Relaxed structures: R-3m B13C2(0001) on P-6m2 NbN(10-10)

3 cells of B13C2(0001) on 10 of NbN(10-10), with [11-20] along [0001]; the film is strained by +1.8% and +0.5% in the plane and −0.3% along its normal. The learned potential PET-MAD placed the film on the substrate, for up to three pairs of terminations. DFT then relaxed up to 6 Å on each side of the interface, with the rest of the substrate held and the rest of the film rigid, and the same atoms of each slab alone.

The interface (117 B, 18 C, 50 N and 50 Nb atoms), relaxed in r2SCAN+rVV10:
235
Lattice="-5.7455 0 0 -2.8728 -14.7403 0 0 0 38.4" pbc="T T F"
Nb -5.746 -11.794 7.608
Nb -2.873 -11.794 7.608
Nb -5.746 -8.846 7.608
Nb -2.873 -8.846 7.608
Nb -5.746 -5.898 7.608
Nb -2.873 -5.898 7.608
Nb -5.746 -2.95 7.608
Nb -2.873 -2.95 7.608
Nb -2.873 -0.002 7.608
Nb 0 -0.002 7.608
N -7.184 -13.269 8.45
N -4.311 -13.269 8.45
N -7.184 -10.322 8.45
N -4.311 -10.322 8.45
N -4.311 -7.373 8.45
N -1.439 -7.373 8.45
N -4.311 -4.425 8.45
N -1.439 -4.425 8.45
N -4.311 -1.477 8.45
N -1.439 -1.477 8.45
Nb -5.747 -13.267 10.134
Nb -2.874 -13.267 10.134
Nb -5.747 -10.319 10.134
Nb -2.874 -10.319 10.134
Nb -5.747 -7.371 10.134
Nb -2.874 -7.371 10.134
Nb -5.747 -4.423 10.134
Nb -2.874 -4.423 10.134
Nb -5.747 -1.475 10.134
Nb -2.874 -1.475 10.134
N -7.185 -11.793 10.995
N -4.312 -11.793 10.995
N -7.185 -8.845 10.995
N -4.312 -8.845 10.995
N -4.312 -5.897 10.995
N -1.439 -5.897 10.995
N -4.312 -2.949 10.995
N -1.439 -2.949 10.995
N -4.312 -0.001 10.995
N -1.439 -0.001 10.995
Nb -5.745 -11.792 12.699
Nb -2.873 -11.792 12.699
Nb -5.746 -8.844 12.699
Nb -2.873 -8.844 12.699
Nb -5.745 -5.896 12.699
Nb -2.873 -5.896 12.699
Nb -5.745 -2.948 12.699
Nb -2.873 -2.948 12.699
Nb -2.873 0 12.699
Nb 0 0 12.699
N -7.182 -13.266 13.55
N -4.309 -13.266 13.55
N -7.182 -10.318 13.55
N -4.309 -10.318 13.55
N -4.309 -7.37 13.55
N -1.436 -7.37 13.55
N -4.309 -4.422 13.55
N -1.436 -4.422 13.55
N -4.309 -1.474 13.55
N -1.436 -1.474 13.55
Nb -5.759 -13.265 15.222
Nb -2.885 -13.265 15.223
Nb -5.753 -10.31 15.239
Nb -5.734 -4.42 15.249
Nb -5.747 -1.474 15.236
Nb -2.874 -1.47 15.232
Nb -2.878 -10.301 15.254
Nb -5.734 -7.371 15.267
Nb -2.864 -7.376 15.294
Nb -2.863 -4.433 15.253
N -4.33 -14.739 16.076
N -7.204 -11.785 16.054
N -4.329 -11.776 16.059
N -7.2 -8.851 16.135
N -4.281 -5.899 16.127
N -1.429 -5.907 16.133
N -4.305 -2.929 16.099
N -1.42 -2.942 16.063
N -4.318 -0.011 16.106
N -4.277 -8.84 16.164
Nb -5.785 -11.805 17.732
Nb -2.919 -11.801 17.729
Nb -2.838 -2.926 17.741
Nb -5.778 -14.732 17.767
Nb -2.912 -14.725 17.766
Nb -5.723 -8.879 17.811
Nb -5.706 -5.885 17.796
Nb -5.737 -2.913 17.785
Nb -2.856 -8.858 17.927
Nb -2.809 -5.875 17.897
N -7.215 -13.281 18.43
N -4.331 -13.28 18.351
N -7.231 -10.412 18.534
N -4.201 -4.335 18.451
N -1.353 -4.331 18.462
N -1.461 -1.41 18.47
N -7.062 -7.434 18.645
N -4.402 -10.444 18.705
N -4.307 -7.231 18.696
N -4.404 -1.41 18.799
B -4.247 -12.891 19.744
B -6.939 -12.845 19.808
B -7.357 -11.117 19.827
B -3.565 -4.172 19.76
B -1.624 -3.662 19.829
B -1.805 -1.849 19.824
B -4.602 -8.215 19.935
B -6.388 -8.007 19.903
B -4.631 -11.16 20.019
B -5.131 -6.652 19.97
B -4.743 -1.306 20.159
B -2.62 -5.273 20.575
B -6.127 -13.747 21.038
B -3.327 -8.8 21.046
B -2.29 -0.665 21.038
B -4.342 -13.795 21.105
B -2.331 -10.316 21.104
B -7.262 -8.741 21.093
B -5.287 -5.517 21.178
B -6.222 -4.018 21.151
B -4.43 -4.005 21.154
C -5.165 -11.01 21.568
C -5.199 -1.203 21.582
C -2.373 -6.057 21.808
B -6.57 -10.189 22.03
B -3.793 -0.421 22.031
B -0.837 -0.405 22.04
B -5.217 -12.565 22.117
B -3.823 -10.226 22.06
B -2.418 -7.629 22.116
B -5.258 -2.773 22.084
B -6.732 -5.337 22.23
B -3.799 -5.303 22.226
B -6.69 -13.45 22.707
B -3.742 -13.445 22.709
B -2.331 -11.045 22.71
B -6.652 -8.512 22.732
B -3.852 -8.537 22.726
B -2.338 -1.244 22.714
B -5.255 -6.158 22.814
B -3.804 -3.602 22.76
B -0.972 -3.617 22.769
C -8.084 -12.655 22.994
C -5.248 -7.754 23.018
C -2.383 -2.841 23.005
B -5.221 -13.243 23.775
B -7.175 -9.902 23.772
B -3.269 -9.916 23.77
B -2.374 -8.345 23.779
B -5.25 -3.375 23.798
B -3.258 -0.085 23.76
B -1.407 -0.085 23.757
B -6.135 -4.971 23.858
B -4.337 -4.955 23.855
B -8.103 -12.652 24.446
B -5.23 -7.738 24.446
B -2.357 -2.825 24.446
B -5.23 -12.045 25.088
B -6.152 -10.498 25.09
B -4.308 -10.493 25.085
B -2.357 -7.131 25.088
B -3.279 -5.585 25.09
B -1.435 -5.58 25.085
B -5.23 -2.218 25.088
B -4.308 -0.666 25.085
B -0.407 -0.671 25.09
C -8.102 -12.642 25.881
C -5.23 -7.729 25.881
C -2.357 -2.815 25.881
B -6.7 -11.859 26.15
B -3.827 -6.946 26.15
B -0.955 -2.032 26.15
B -8.102 -14.238 26.151
B -3.76 -11.862 26.151
B -5.229 -9.324 26.151
B -6.632 -6.949 26.151
B -2.357 -4.411 26.151
B -3.76 -2.035 26.151
B -5.229 -12.706 26.753
B -6.699 -10.168 26.755
B -3.759 -10.169 26.756
B -2.356 -7.793 26.753
B -6.632 -5.255 26.756
B -3.827 -5.255 26.755
B -5.229 -2.88 26.753
B -3.759 -0.342 26.756
B -0.954 -0.341 26.755
C -5.23 -14.301 27.113
C -2.357 -9.387 27.113
C -5.23 -4.474 27.113
B -6.122 -11.528 27.796
B -4.332 -11.528 27.797
B -5.229 -9.989 27.792
B -3.25 -6.615 27.796
B -1.46 -6.614 27.797
B -2.356 -5.075 27.792
B -4.332 -1.701 27.797
B -0.377 -1.701 27.796
B -5.229 -0.162 27.792
B -5.232 -14.294 28.574
B -2.36 -9.38 28.574
B -5.232 -4.467 28.574
B -8.104 -13.668 29.018
B -7.216 -12.143 29.015
B -3.243 -12.143 29.016
B -5.231 -8.755 29.018
B -6.116 -7.229 29.016
B -4.343 -7.229 29.015
B -2.358 -3.841 29.018
B -3.243 -2.316 29.016
B -1.471 -2.316 29.015
C -5.226 -14.285 30.038
C -2.353 -9.372 30.038
C -5.226 -4.458 30.038
B -6.641 -13.489 30.066
B -3.812 -13.486 30.072
B -2.355 -10.986 30.07
B -6.685 -8.572 30.072
B -3.768 -8.575 30.066
B -5.228 -6.072 30.07
B -3.812 -3.659 30.072
B -0.895 -3.662 30.066
B -2.355 -1.159 30.07
B -8.099 -14.447 30.514
B -6.521 -11.756 30.503
B -3.927 -11.758 30.514
B -5.226 -9.533 30.514
B -6.8 -6.844 30.514
B -3.648 -6.842 30.503
B -2.353 -4.62 30.514
B -3.927 -1.931 30.514
B -0.776 -1.929 30.503
C -5.226 -11.023 30.816
C -2.353 -6.109 30.816
C -5.226 -1.196 30.816

The strained slab of R-3m B13C2(0001) alone (117 B and 18 C atoms), relaxed in r2SCAN+rVV10:
135
Lattice="-5.7455 0 0 -2.8728 -14.7403 0 0 0 24" pbc="T T F"
B -7.335 -13.381 6.509
B -4.462 -8.468 6.508
B -1.589 -3.555 6.509
B -3.119 -13.443 6.686
B -5.992 -8.529 6.685
B -3.119 -3.616 6.686
B -8.004 -11.933 6.837
B -5.132 -7.019 6.836
B -2.258 -2.106 6.837
B -4.944 -9.877 7.236
B -2.071 -4.964 7.236
B -4.944 -0.051 7.237
B -6.143 -13.781 7.645
B -4.41 -13.77 7.624
B -7.283 -8.857 7.624
B -3.271 -8.867 7.644
B -6.143 -3.954 7.644
B -4.41 -3.944 7.624
B -2.346 -10.475 7.66
B -5.219 -5.562 7.66
B -2.346 -0.648 7.66
C -5.242 -10.916 8.288
C -2.369 -6.003 8.288
C -5.242 -1.089 8.289
B -5.247 -12.518 8.635
B -2.374 -7.605 8.635
B -5.247 -2.692 8.634
B -6.643 -10.182 8.738
B -3.77 -5.27 8.738
B -0.898 -0.355 8.738
B -3.839 -10.187 8.775
B -6.711 -5.274 8.775
B -3.839 -0.361 8.775
B -6.685 -13.388 9.349
B -3.809 -13.4 9.318
B -6.681 -8.487 9.318
B -3.813 -8.474 9.349
B -3.808 -3.574 9.318
B -0.94 -3.561 9.349
B -2.37 -11.033 9.357
B -5.242 -6.119 9.357
B -2.369 -1.206 9.357
C -8.125 -12.641 9.597
C -5.252 -7.727 9.597
C -2.379 -2.814 9.597
B -6.152 -14.738 10.427
B -5.24 -13.152 10.379
B -7.209 -9.847 10.409
B -3.279 -9.824 10.427
B -2.367 -8.239 10.379
B -6.152 -4.911 10.427
B -4.337 -4.934 10.409
B -5.24 -3.325 10.379
B -1.464 -0.02 10.409
B -8.119 -12.598 11.045
B -5.246 -7.685 11.045
B -2.373 -2.771 11.045
B -5.246 -11.991 11.687
B -6.168 -10.445 11.689
B -4.324 -10.44 11.683
B -2.373 -7.077 11.687
B -3.296 -5.531 11.689
B -1.451 -5.526 11.683
B -5.246 -2.164 11.687
B -4.324 -0.613 11.683
B -0.423 -0.618 11.689
C -8.119 -12.589 12.48
C -5.246 -7.675 12.48
C -2.373 -2.762 12.48
B -8.118 -14.184 12.749
B -6.716 -11.806 12.749
B -3.776 -11.808 12.75
B -5.246 -9.27 12.749
B -6.649 -6.895 12.75
B -3.844 -6.892 12.749
B -2.373 -4.357 12.749
B -3.776 -1.981 12.75
B -0.971 -1.979 12.749
B -5.245 -12.653 13.352
B -6.716 -10.115 13.354
B -3.776 -10.115 13.355
B -2.373 -7.739 13.352
B -6.649 -5.202 13.355
B -3.843 -5.201 13.354
B -5.245 -2.826 13.352
B -3.776 -0.288 13.355
B -0.97 -0.288 13.354
C -5.246 -14.247 13.711
C -2.374 -9.334 13.711
C -5.246 -4.42 13.711
B -6.139 -11.474 14.395
B -4.349 -11.474 14.395
B -5.245 -9.935 14.39
B -3.266 -6.561 14.395
B -1.476 -6.561 14.395
B -2.372 -5.022 14.39
B -4.349 -1.647 14.395
B -0.393 -1.647 14.395
B -5.245 -0.108 14.39
B -5.248 -14.24 15.173
B -2.376 -9.327 15.173
B -5.248 -4.413 15.173
B -8.12 -13.614 15.617
B -7.232 -12.089 15.613
B -3.259 -12.089 15.615
B -5.247 -8.701 15.617
B -6.132 -7.176 15.615
B -4.36 -7.176 15.613
B -2.374 -3.788 15.617
B -3.259 -2.262 15.615
B -1.487 -2.262 15.613
C -5.242 -14.232 16.637
C -2.369 -9.318 16.637
C -5.242 -4.405 16.637
B -6.657 -13.435 16.664
B -3.828 -13.432 16.67
B -2.372 -10.932 16.668
B -6.701 -8.519 16.67
B -3.784 -8.521 16.664
B -5.244 -6.019 16.668
B -3.828 -3.605 16.67
B -0.912 -3.608 16.664
B -2.372 -1.105 16.668
B -8.115 -14.393 17.112
B -6.537 -11.702 17.102
B -3.943 -11.704 17.112
B -5.242 -9.48 17.112
B -6.816 -6.791 17.112
B -3.665 -6.789 17.102
B -2.37 -4.566 17.112
B -3.943 -1.877 17.112
B -0.792 -1.875 17.102
C -5.242 -10.969 17.414
C -2.369 -6.056 17.414
C -5.242 -1.142 17.414
